Relaxed structures: Imma Ca3GeO(110) on Fd-3m Si(111)

2 cells of Ca3GeO(110) on 6 of Si(111), with [001] along [1-21]; the film is strained by +0.2% and −0.3% in the plane and +0.1% along its normal. The learned potential PET-MAD placed the film on the substrate, for up to three pairs of terminations. DFT then relaxed up to 6 Å on each side of the interface, with the rest of the substrate held and the rest of the film rigid, and the same atoms of each slab alone.

The interface (54 Ca, 18 Ge, 6 H, 18 O and 96 Si atoms), relaxed in r2SCAN+rVV10:
192
Lattice="0 6.6516 0 -11.5209 0 0 0 0 64" pbc="T T F"
H -11.509 0.006 7.363
H -7.669 0.006 7.363
H -3.829 0.006 7.363
H -9.589 3.332 7.363
H -5.749 3.332 7.363
H -1.909 3.332 7.363
Si -11.512 0.004 8.857
Si -7.672 0.004 8.857
Si -3.832 0.004 8.857
Si -9.592 3.33 8.857
Si -5.752 3.33 8.857
Si -1.911 3.33 8.857
Si -9.593 1.111 9.613
Si -5.753 1.111 9.613
Si -1.913 1.111 9.613
Si -11.513 4.437 9.613
Si -7.673 4.437 9.613
Si -3.833 4.437 9.613
Si -9.591 1.112 11.962
Si -5.751 1.112 11.962
Si -1.911 1.112 11.962
Si -11.512 4.438 11.962
Si -7.671 4.438 11.962
Si -3.831 4.438 11.962
Si -11.511 2.22 12.742
Si -7.671 2.22 12.742
Si -3.831 2.22 12.742
Si -9.591 5.546 12.742
Si -5.751 5.546 12.742
Si -1.911 5.546 12.742
Si -7.681 2.217 15.088
Si -3.84 2.217 15.088
Si 0 2.217 15.088
Si -9.601 5.543 15.088
Si -5.76 5.543 15.088
Si -1.92 5.543 15.088
Si -7.681 0 15.872
Si -3.84 0 15.872
Si 0 0 15.872
Si -9.601 3.326 15.872
Si -5.76 3.326 15.872
Si -1.92 3.326 15.872
Si -7.681 0 18.224
Si -3.84 0 18.224
Si 0 0 18.224
Si -9.601 3.326 18.224
Si -5.76 3.326 18.224
Si -1.92 3.326 18.224
Si -9.601 1.109 19.008
Si -5.76 1.109 19.008
Si -1.92 1.109 19.008
Si -7.681 4.434 19.008
Si -3.84 4.434 19.008
Si 0 4.434 19.008
Si -9.601 1.109 21.36
Si -5.76 1.109 21.36
Si -1.92 1.109 21.36
Si -7.681 4.434 21.36
Si -3.84 4.434 21.36
Si 0 4.434 21.36
Si -7.681 2.217 22.144
Si -3.84 2.217 22.144
Si 0 2.217 22.144
Si -9.601 5.543 22.144
Si -5.76 5.543 22.144
Si -1.92 5.543 22.144
Si -7.681 2.217 24.495
Si -3.84 2.217 24.495
Si 0 2.217 24.495
Si -9.601 5.543 24.495
Si -5.76 5.543 24.495
Si -1.92 5.543 24.495
Si -7.681 0 25.279
Si -3.84 0 25.279
Si 0 0 25.279
Si -9.601 3.326 25.279
Si -5.76 3.326 25.279
Si -1.92 3.326 25.279
Si -3.847 0.008 27.633
Si -9.588 3.321 27.63
Si -5.776 3.314 27.629
Si -1.931 3.336 27.621
Si -11.515 6.649 27.632
Si -7.688 6.649 27.64
Si -9.608 1.113 28.433
Si -5.77 1.098 28.431
Si -1.912 1.123 28.384
Si -11.516 4.416 28.389
Si -7.674 4.437 28.435
Si -3.868 4.438 28.392
Si -1.912 1.164 30.724
Si -11.486 4.389 30.731
Si -3.911 4.412 30.736
Si -9.616 1.115 30.788
Si -5.774 1.092 30.786
Si -7.673 4.439 30.792
Si -1.931 5.544 31.349
Si -7.687 2.22 31.632
Si -3.846 2.204 31.598
Si -9.61 5.536 31.596
Si -0.004 2.209 31.735
Si -5.775 5.55 31.736
O -1.934 5.56 33.028
Ca -8.915 0.661 33.925
Ca -2.631 0.742 34.025
Ca -5.746 1.899 33.953
Ca -8.424 4.027 33.986
Ca -3.195 4.02 33.959
Ca -11.502 5.227 33.981
Ge -11.505 2.217 34.193
Ge -5.807 5.544 34.191
O -3.871 2.235 35.39
O -9.604 5.554 35.378
Ca -10.769 0.47 36.656
Ge -7.705 2.229 36.677
Ca -1.962 2.523 36.733
Ca -5.022 3.787 36.666
Ge -1.942 5.558 36.747
Ca -7.716 5.833 36.714
Ca -4.604 0.5 36.78
Ca -10.369 3.834 36.78
O -0.017 2.218 38.04
O -5.785 5.541 38.042
Ca -1.147 0.568 39.286
Ca -6.907 3.894 39.286
Ca -9.623 1.95 39.406
Ge -3.863 2.221 39.404
Ca -3.863 5.276 39.406
Ge -9.624 5.547 39.404
Ca -6.577 0.569 39.523
Ca -0.817 3.895 39.523
O -7.702 2.232 40.763
O -1.942 5.558 40.763
Ca -3.067 0.57 42.001
Ca -8.828 3.895 42.001
Ge -0.023 2.244 42.119
Ca -5.781 2.515 42.118
Ge -5.783 5.569 42.119
Ca -0.02 5.841 42.118
Ca -8.497 0.57 42.237
Ca -2.737 3.896 42.237
O -3.864 2.232 43.477
O -9.624 5.558 43.477
Ca -4.989 0.568 44.714
Ca -10.749 3.894 44.714
Ca -1.944 1.95 44.834
Ge -7.705 2.221 44.832
Ca -7.705 5.276 44.834
Ge -1.944 5.547 44.832
Ca -10.419 0.569 44.95
Ca -4.658 3.895 44.95
O -0.023 2.232 46.191
O -5.783 5.558 46.191
Ca -6.909 0.57 47.429
Ca -1.148 3.895 47.429
Ge -3.865 2.244 47.546
Ca -9.622 2.515 47.546
Ge -9.625 5.569 47.546
Ca -3.862 5.841 47.546
Ca -0.818 0.57 47.665
Ca -6.579 3.896 47.665
O -7.705 2.232 48.905
O -1.945 5.558 48.905
Ca -8.83 0.568 50.142
Ca -3.07 3.894 50.142
Ca -5.786 1.95 50.262
Ge -0.026 2.221 50.26
Ca -0.025 5.276 50.262
Ge -5.786 5.547 50.26
Ca -2.739 0.569 50.378
Ca -8.5 3.895 50.378
O -3.875 2.216 51.587
O -9.615 5.553 51.583
Ca -10.685 0.558 52.846
Ge -7.696 2.234 52.904
Ca -1.931 2.507 52.887
Ge -1.971 5.543 52.948
Ca -4.621 0.493 53.01
Ca -5.076 3.779 52.96
Ca -7.71 5.859 53.049
Ca -10.37 3.859 53.057
O -0.004 2.225 54.332
O -5.794 5.628 54.481
Ca -1.089 0.537 55.388
Ge -3.563 2.247 55.526
Ge -9.923 5.594 55.497
Ca -0.825 3.852 55.649
Ca -3.895 5.24 55.573
Ca -6.298 1.134 55.745
Ca -9.464 1.871 55.734
Ca -7.314 4.321 55.964
O -7.66 2.4 56.669

The strained slab of Imma Ca3GeO(110) alone (54 Ca, 18 Ge and 18 O atoms), relaxed in r2SCAN+rVV10:
90
Lattice="0 6.6516 0 -11.5209 0 0 0 0 38.4" pbc="T T F"
O -1.992 5.717 7.355
Ca -2.34 0.981 8.075
Ca -3.36 4.45 8.263
Ca -0.186 5.189 8.284
Ca -8.843 0.524 8.392
Ca -5.738 1.903 8.454
Ge -6.088 5.573 8.506
Ge -11.238 2.261 8.556
Ca -8.555 3.875 8.625
O -3.849 2.298 9.548
O -9.643 5.54 9.707
Ca -10.798 0.516 10.986
Ca -1.929 2.533 10.976
Ca -4.987 3.831 11.025
Ca -4.56 0.479 11.096
Ge -7.664 2.215 11.053
Ge -1.956 5.562 11.117
Ca -7.716 5.816 11.144
Ca -10.474 3.881 11.187
O -0.028 2.227 12.441
O -5.774 5.544 12.435
Ca -1.147 0.572 13.655
Ca -6.907 3.898 13.655
Ca -9.623 1.954 13.774
Ge -3.863 2.225 13.772
Ca -3.863 5.28 13.774
Ge -9.624 5.551 13.772
Ca -6.577 0.573 13.891
Ca -0.817 3.899 13.891
O -7.702 2.236 15.131
O -1.942 5.562 15.131
Ca -3.067 0.574 16.369
Ca -8.828 3.899 16.369
Ge -0.023 2.248 16.487
Ca -5.781 2.519 16.486
Ge -5.783 5.573 16.487
Ca -0.02 5.845 16.486
Ca -8.498 0.574 16.605
Ca -2.737 3.9 16.605
O -3.864 2.236 17.845
O -9.624 5.562 17.845
Ca -4.989 0.572 19.082
Ca -10.749 3.898 19.082
Ca -1.944 1.954 19.202
Ge -7.705 2.225 19.2
Ca -7.705 5.28 19.202
Ge -1.945 5.551 19.2
Ca -10.419 0.573 19.319
Ca -4.658 3.899 19.319
O -0.023 2.236 20.559
O -5.784 5.562 20.559
Ca -6.909 0.574 21.797
Ca -1.149 3.899 21.797
Ge -3.865 2.248 21.915
Ca -9.623 2.519 21.914
Ge -9.625 5.573 21.915
Ca -3.862 5.845 21.914
Ca -0.818 0.574 22.033
Ca -6.579 3.9 22.033
O -7.706 2.236 23.273
O -1.945 5.562 23.273
Ca -8.831 0.572 24.51
Ca -3.07 3.898 24.51
Ca -5.786 1.954 24.63
Ge -0.026 2.225 24.628
Ca -0.026 5.28 24.63
Ge -5.786 5.551 24.628
Ca -2.74 0.573 24.747
Ca -8.5 3.899 24.747
O -3.876 2.22 25.956
O -9.615 5.557 25.951
Ca -10.685 0.562 27.215
Ge -7.696 2.238 27.272
Ca -1.931 2.511 27.256
Ca -5.076 3.783 27.328
Ge -1.971 5.547 27.317
Ca -4.621 0.497 27.379
Ca -10.37 3.863 27.426
Ca -7.71 5.862 27.418
O -0.004 2.229 28.7
O -5.794 5.632 28.85
Ca -1.089 0.541 29.757
Ge -3.563 2.251 29.894
Ca -3.895 5.244 29.942
Ge -9.923 5.598 29.865
Ca -0.825 3.856 30.017
Ca -6.299 1.138 30.113
Ca -9.464 1.875 30.102
Ca -7.314 4.325 30.332
O -7.66 2.404 31.038
